Relaxed structures from a DFT study of atomic H adsorbed on Ru(0001) precovered with 1.3 (Cp) per nm²

They can include metastable forms and reference structures, such as a clean host or a free molecule. Learned potentials proposed many of the starting structures, and made any amorphous part.

A slab (C10H11Ru100), relaxed in rev-vdW-DF2 with the first 50 atoms held:
121
Lattice="13.5531 0 0 -6.7765 11.7373 0 0 0 22.5" pbc="T T F"
Ru 0 1.565 6
Ru 2.711 1.565 6
Ru 5.421 1.565 6
Ru 8.132 1.565 6
Ru 10.842 1.565 6
Ru -1.355 3.912 6
Ru 1.355 3.912 6
Ru 4.066 3.912 6
Ru 6.777 3.912 6
Ru 9.487 3.912 6
Ru -2.711 6.26 6
Ru 0 6.26 6
Ru 2.711 6.26 6
Ru 5.421 6.26 6
Ru 8.132 6.26 6
Ru -4.066 8.607 6
Ru -1.355 8.607 6
Ru 1.355 8.607 6
Ru 4.066 8.607 6
Ru 6.776 8.607 6
Ru -5.421 10.955 6
Ru -2.711 10.955 6
Ru 0 10.955 6
Ru 2.711 10.955 6
Ru 5.421 10.955 6
Ru 1.355 0.782 8.138
Ru 4.066 0.782 8.138
Ru 6.777 0.782 8.138
Ru 9.487 0.782 8.138
Ru 12.198 0.782 8.138
Ru 0 3.13 8.138
Ru 2.711 3.13 8.138
Ru 5.421 3.13 8.138
Ru 8.132 3.13 8.138
Ru 10.843 3.13 8.138
Ru -1.355 5.477 8.138
Ru 1.355 5.477 8.138
Ru 4.066 5.477 8.138
Ru 6.777 5.477 8.138
Ru 9.487 5.477 8.138
Ru -2.711 7.825 8.138
Ru 0 7.825 8.138
Ru 2.711 7.825 8.138
Ru 5.421 7.825 8.138
Ru 8.132 7.825 8.138
Ru -4.066 10.172 8.138
Ru -1.355 10.172 8.138
Ru 1.355 10.172 8.138
Ru 4.066 10.172 8.138
Ru 6.777 10.172 8.138
Ru -1.358 8.606 10.243
Ru 0.005 1.563 10.27
Ru 2.719 1.572 10.27
Ru 5.425 1.569 10.286
Ru 8.134 1.567 10.273
Ru 10.842 1.564 10.279
Ru -1.356 3.914 10.285
Ru 1.362 3.915 10.27
Ru 4.067 3.916 10.277
Ru 6.778 3.917 10.272
Ru 9.486 3.914 10.275
Ru -2.711 6.255 10.278
Ru 0.006 6.26 10.273
Ru 2.709 6.26 10.278
Ru 5.426 6.259 10.278
Ru 8.125 6.259 10.279
Ru -4.07 8.609 10.276
Ru 1.354 8.604 10.27
Ru 4.068 8.608 10.272
Ru 6.775 8.604 10.268
Ru 5.421 10.949 10.272
Ru -5.429 10.956 10.258
Ru -2.708 10.963 10.266
Ru 0.006 10.956 10.26
Ru 2.711 10.955 10.282
Ru 4.098 0.828 12.333
Ru 6.776 0.815 12.329
Ru 9.505 0.801 12.334
Ru 12.162 0.795 12.32
Ru 0.008 3.142 12.329
Ru 5.421 3.132 12.342
Ru 8.124 3.121 12.339
Ru 2.721 3.163 12.338
Ru 1.365 5.442 12.334
Ru 4.072 5.476 12.34
Ru 6.775 5.475 12.345
Ru -2.727 7.802 12.325
Ru 2.745 7.813 12.328
Ru 5.405 7.812 12.336
Ru 8.128 7.781 12.325
Ru -4.07 10.159 12.338
Ru -1.336 10.179 12.344
Ru 4.079 10.171 12.328
Ru 1.345 0.799 12.366
Ru 10.843 3.113 12.361
Ru -1.345 5.452 12.352
Ru 9.48 5.491 12.359
Ru 0.001 7.807 12.39
Ru 1.385 10.177 12.422
Ru 6.769 10.165 12.43
H -2.709 4.693 13.435
C -4.377 11.622 14.433
C 1.067 0.446 14.502
C 0.49 8.134 14.513
C -0.873 8.597 14.462
C 1.356 9.33 14.535
C 7.661 9.833 14.537
C -0.893 10.061 14.462
C -4.459 10.169 14.467
C 0.515 10.49 14.515
C 6.905 11.048 14.555
H 3.295 0.448 14.719
H -1.721 7.985 14.786
H 7.297 8.882 14.928
H 2.364 9.319 14.948
H 0.817 11.466 14.899
H 0.856 1.405 14.978
H 0.784 7.187 14.967
H -3.71 9.556 14.972
H -1.661 10.616 15.006
H 5.897 11.135 14.96

A slab (C10H11Ru100), relaxed in rev-vdW-DF2 with the first 50 atoms held:
121
Lattice="13.5531 0 0 -6.7765 11.7373 0 0 0 22.5" pbc="T T F"
Ru 0 1.565 6
Ru 2.711 1.565 6
Ru 5.421 1.565 6
Ru 8.132 1.565 6
Ru 10.842 1.565 6
Ru -1.355 3.912 6
Ru 1.355 3.912 6
Ru 4.066 3.912 6
Ru 6.777 3.912 6
Ru 9.487 3.912 6
Ru -2.711 6.26 6
Ru 0 6.26 6
Ru 2.711 6.26 6
Ru 5.421 6.26 6
Ru 8.132 6.26 6
Ru -4.066 8.607 6
Ru -1.355 8.607 6
Ru 1.355 8.607 6
Ru 4.066 8.607 6
Ru 6.776 8.607 6
Ru -5.421 10.955 6
Ru -2.711 10.955 6
Ru 0 10.955 6
Ru 2.711 10.955 6
Ru 5.421 10.955 6
Ru 1.355 0.782 8.138
Ru 4.066 0.782 8.138
Ru 6.777 0.782 8.138
Ru 9.487 0.782 8.138
Ru 12.198 0.782 8.138
Ru 0 3.13 8.138
Ru 2.711 3.13 8.138
Ru 5.421 3.13 8.138
Ru 8.132 3.13 8.138
Ru 10.843 3.13 8.138
Ru -1.355 5.477 8.138
Ru 1.355 5.477 8.138
Ru 4.066 5.477 8.138
Ru 6.777 5.477 8.138
Ru 9.487 5.477 8.138
Ru -2.711 7.825 8.138
Ru 0 7.825 8.138
Ru 2.711 7.825 8.138
Ru 5.421 7.825 8.138
Ru 8.132 7.825 8.138
Ru -4.066 10.172 8.138
Ru -1.355 10.172 8.138
Ru 1.355 10.172 8.138
Ru 4.066 10.172 8.138
Ru 6.777 10.172 8.138
Ru 1.355 3.91 10.246
Ru 0.002 1.56 10.274
Ru 2.711 1.564 10.278
Ru 5.42 1.565 10.278
Ru 8.136 1.564 10.278
Ru 10.839 1.562 10.282
Ru -1.358 3.914 10.278
Ru 4.065 3.911 10.271
Ru 6.779 3.914 10.273
Ru 9.485 3.91 10.267
Ru -2.717 6.258 10.259
Ru 0.001 6.266 10.264
Ru 2.716 6.262 10.255
Ru 5.423 6.254 10.278
Ru 8.13 6.252 10.268
Ru -4.061 8.606 10.271
Ru -1.349 8.614 10.271
Ru 1.359 8.612 10.285
Ru 4.067 8.611 10.277
Ru 6.775 8.61 10.291
Ru -5.419 10.958 10.275
Ru -2.706 10.956 10.273
Ru 0.002 10.958 10.279
Ru 2.707 10.961 10.268
Ru 5.418 10.955 10.275
Ru 4.073 0.749 12.334
Ru 1.347 0.754 12.335
Ru 6.783 0.781 12.34
Ru 9.488 0.783 12.345
Ru 12.209 0.796 12.341
Ru -0.014 3.094 12.324
Ru 5.454 3.117 12.327
Ru 8.118 3.119 12.337
Ru 10.837 3.084 12.324
Ru -1.359 5.463 12.346
Ru 1.373 5.479 12.342
Ru 6.793 5.473 12.329
Ru 8.105 7.83 12.322
Ru 0.034 7.867 12.33
Ru 2.697 7.85 12.33
Ru -4.068 10.188 12.329
Ru -1.344 10.204 12.34
Ru 1.353 10.17 12.341
Ru 2.717 3.106 12.407
Ru 4.09 5.483 12.412
Ru 9.48 5.468 12.432
Ru -2.718 7.843 12.357
Ru 5.45 7.826 12.352
Ru 4.051 10.179 12.359
Ru 6.792 10.184 12.36
H 5.415 9.393 13.431
C -1.635 6.884 14.432
C 3.296 3.46 14.525
C 1.906 3.825 14.485
C 4.082 4.711 14.53
C 10.326 5.162 14.542
C 1.786 5.288 14.457
C -1.779 5.44 14.477
C 3.162 5.81 14.497
C 9.625 6.41 14.547
C -2.944 7.504 14.493
H -0.717 7.412 14.715
H 1.104 3.169 14.833
H 9.923 4.234 14.95
H 8.618 6.544 14.943
H 3.401 6.812 14.86
H 3.662 2.533 14.967
H -1.054 4.792 14.972
H 5.085 4.773 14.953
H 0.992 5.796 15.01
H -3.114 8.47 14.971

A slab (C10H11Ru100), relaxed in rev-vdW-DF2 with the first 50 atoms held:
121
Lattice="13.5531 0 0 -6.7765 11.7373 0 0 0 22.5" pbc="T T F"
Ru 0 1.565 6
Ru 2.711 1.565 6
Ru 5.421 1.565 6
Ru 8.132 1.565 6
Ru 10.842 1.565 6
Ru -1.355 3.912 6
Ru 1.355 3.912 6
Ru 4.066 3.912 6
Ru 6.777 3.912 6
Ru 9.487 3.912 6
Ru -2.711 6.26 6
Ru 0 6.26 6
Ru 2.711 6.26 6
Ru 5.421 6.26 6
Ru 8.132 6.26 6
Ru -4.066 8.607 6
Ru -1.355 8.607 6
Ru 1.355 8.607 6
Ru 4.066 8.607 6
Ru 6.776 8.607 6
Ru -5.421 10.955 6
Ru -2.711 10.955 6
Ru 0 10.955 6
Ru 2.711 10.955 6
Ru 5.421 10.955 6
Ru 1.355 0.782 8.138
Ru 4.066 0.782 8.138
Ru 6.777 0.782 8.138
Ru 9.487 0.782 8.138
Ru 12.198 0.782 8.138
Ru 0 3.13 8.138
Ru 2.711 3.13 8.138
Ru 5.421 3.13 8.138
Ru 8.132 3.13 8.138
Ru 10.843 3.13 8.138
Ru -1.355 5.477 8.138
Ru 1.355 5.477 8.138
Ru 4.066 5.477 8.138
Ru 6.777 5.477 8.138
Ru 9.487 5.477 8.138
Ru -2.711 7.825 8.138
Ru 0 7.825 8.138
Ru 2.711 7.825 8.138
Ru 5.421 7.825 8.138
Ru 8.132 7.825 8.138
Ru -4.066 10.172 8.138
Ru -1.355 10.172 8.138
Ru 1.355 10.172 8.138
Ru 4.066 10.172 8.138
Ru 6.777 10.172 8.138
Ru -0.008 1.567 10.256
Ru 2.712 1.562 10.261
Ru 5.426 1.558 10.256
Ru 8.131 1.557 10.27
Ru 10.84 1.556 10.27
Ru -1.365 3.914 10.285
Ru 1.35 3.911 10.267
Ru 4.06 3.908 10.277
Ru 6.783 3.91 10.285
Ru 9.483 3.913 10.262
Ru -2.711 6.266 10.264
Ru 0.002 6.264 10.293
Ru 2.709 6.264 10.269
Ru 5.42 6.263 10.286
Ru 8.134 6.264 10.267
Ru -4.064 8.604 10.28
Ru -1.359 8.611 10.277
Ru 1.359 8.607 10.277
Ru 4.068 8.608 10.268
Ru 6.776 8.608 10.282
Ru 2.712 10.946 10.283
Ru -5.421 10.961 10.277
Ru -2.707 10.956 10.27
Ru -0.005 10.956 10.269
Ru 5.42 10.954 10.271
Ru 6.775 0.748 12.329
Ru 9.487 0.728 12.335
Ru 12.195 0.747 12.329
Ru 5.441 3.134 12.317
Ru -0.023 3.15 12.327
Ru -1.33 5.499 12.327
Ru 4.086 5.489 12.331
Ru 6.74 5.507 12.322
Ru -2.708 7.848 12.338
Ru 5.426 7.824 12.343
Ru 8.126 7.845 12.337
Ru -4.054 10.128 12.325
Ru -1.333 10.163 12.335
Ru 1.349 10.187 12.341
Ru 4.07 10.178 12.343
Ru 6.762 10.16 12.333
Ru 1.345 0.766 12.371
Ru 4.08 0.778 12.433
Ru 2.721 3.145 12.358
Ru 8.116 3.13 12.376
Ru 10.858 3.125 12.355
Ru 1.348 5.487 12.353
Ru 9.488 5.489 12.423
Ru -0.018 7.837 12.36
Ru 2.733 7.83 12.362
H 1.359 7.044 13.43
C 1.652 2.184 14.447
C 3.261 0.479 14.546
C 1.81 0.744 14.496
C 3.95 1.736 14.542
C 9.432 2.688 14.458
C 2.955 2.821 14.491
C 10.657 3.469 14.486
C 8.292 3.578 14.507
C 10.254 4.884 14.534
C 8.824 4.954 14.548
H 0.732 2.699 14.743
H 9.387 1.636 14.754
H 4.955 1.875 14.941
H -2.648 5.672 14.915
H 1.084 0.093 14.986
H 11.558 3.105 14.984
H 7.355 3.304 14.993
H 3.116 3.787 14.973
H 8.259 5.793 14.956
H -3.099 11.297 14.958

A slab (C10H11Ru100), relaxed in rev-vdW-DF2 with the first 50 atoms held:
121
Lattice="13.5531 0 0 -6.7765 11.7373 0 0 0 22.5" pbc="T T F"
Ru 0 1.565 6
Ru 2.711 1.565 6
Ru 5.421 1.565 6
Ru 8.132 1.565 6
Ru 10.842 1.565 6
Ru -1.355 3.912 6
Ru 1.355 3.912 6
Ru 4.066 3.912 6
Ru 6.777 3.912 6
Ru 9.487 3.912 6
Ru -2.711 6.26 6
Ru 0 6.26 6
Ru 2.711 6.26 6
Ru 5.421 6.26 6
Ru 8.132 6.26 6
Ru -4.066 8.607 6
Ru -1.355 8.607 6
Ru 1.355 8.607 6
Ru 4.066 8.607 6
Ru 6.776 8.607 6
Ru -5.421 10.955 6
Ru -2.711 10.955 6
Ru 0 10.955 6
Ru 2.711 10.955 6
Ru 5.421 10.955 6
Ru 1.355 0.782 8.138
Ru 4.066 0.782 8.138
Ru 6.777 0.782 8.138
Ru 9.487 0.782 8.138
Ru 12.198 0.782 8.138
Ru 0 3.13 8.138
Ru 2.711 3.13 8.138
Ru 5.421 3.13 8.138
Ru 8.132 3.13 8.138
Ru 10.843 3.13 8.138
Ru -1.355 5.477 8.138
Ru 1.355 5.477 8.138
Ru 4.066 5.477 8.138
Ru 6.777 5.477 8.138
Ru 9.487 5.477 8.138
Ru -2.711 7.825 8.138
Ru 0 7.825 8.138
Ru 2.711 7.825 8.138
Ru 5.421 7.825 8.138
Ru 8.132 7.825 8.138
Ru -4.066 10.172 8.138
Ru -1.355 10.172 8.138
Ru 1.355 10.172 8.138
Ru 4.066 10.172 8.138
Ru 6.777 10.172 8.138
Ru 1.346 8.605 10.245
Ru 0.003 1.567 10.274
Ru 2.707 1.564 10.269
Ru 5.42 1.57 10.279
Ru 8.134 1.562 10.267
Ru 10.843 1.565 10.277
Ru -1.353 3.917 10.273
Ru 1.354 3.912 10.272
Ru 4.067 3.915 10.275
Ru 6.775 3.913 10.257
Ru 9.49 3.917 10.254
Ru -2.712 6.26 10.278
Ru 0 6.259 10.275
Ru 2.709 6.26 10.272
Ru 5.421 6.264 10.278
Ru 8.136 6.258 10.274
Ru -4.067 8.608 10.277
Ru -1.361 8.609 10.277
Ru 4.066 8.611 10.269
Ru 6.777 8.611 10.276
Ru -5.417 10.961 10.273
Ru -2.713 10.957 10.274
Ru -0.002 10.956 10.275
Ru 2.711 10.954 10.27
Ru 5.422 10.958 10.274
Ru 6.748 0.785 12.318
Ru 9.502 0.801 12.322
Ru 12.226 0.806 12.329
Ru -0.017 3.146 12.339
Ru 5.406 3.124 12.335
Ru 10.875 3.11 12.331
Ru 1.355 5.449 12.332
Ru -1.318 5.491 12.332
Ru 4.045 5.459 12.319
Ru -2.682 7.846 12.332
Ru -0.034 7.81 12.335
Ru 5.437 7.837 12.319
Ru 8.126 7.86 12.328
Ru -4.062 10.159 12.342
Ru -1.385 10.19 12.332
Ru 6.813 10.188 12.327
Ru 1.337 0.774 12.368
Ru 4.091 0.774 12.366
Ru 8.137 3.124 12.351
Ru 2.717 3.158 12.365
Ru 6.762 5.495 12.423
Ru 9.508 5.495 12.408
Ru 2.711 7.821 12.36
Ru 1.351 10.181 12.37
Ru 4.095 10.191 12.427
H 2.706 1.569 13.409
C 1.692 8.858 14.445
C 8.122 3.567 14.47
C 9.311 4.428 14.488
C 6.963 4.471 14.501
C 7.425 5.831 14.536
C 8.903 5.805 14.529
C 2.998 8.218 14.477
C 3.997 9.303 14.521
C 1.856 10.299 14.488
C 3.308 10.562 14.528
H 10.288 4.076 14.829
H 0.776 8.353 14.762
H 5.982 4.155 14.861
H 5 9.167 14.929
H 3.731 11.477 14.943
H 8.107 2.618 15.011
H 6.857 6.65 14.98
H 9.507 6.599 14.97
H 3.154 7.264 14.985
H 1.13 10.948 14.982
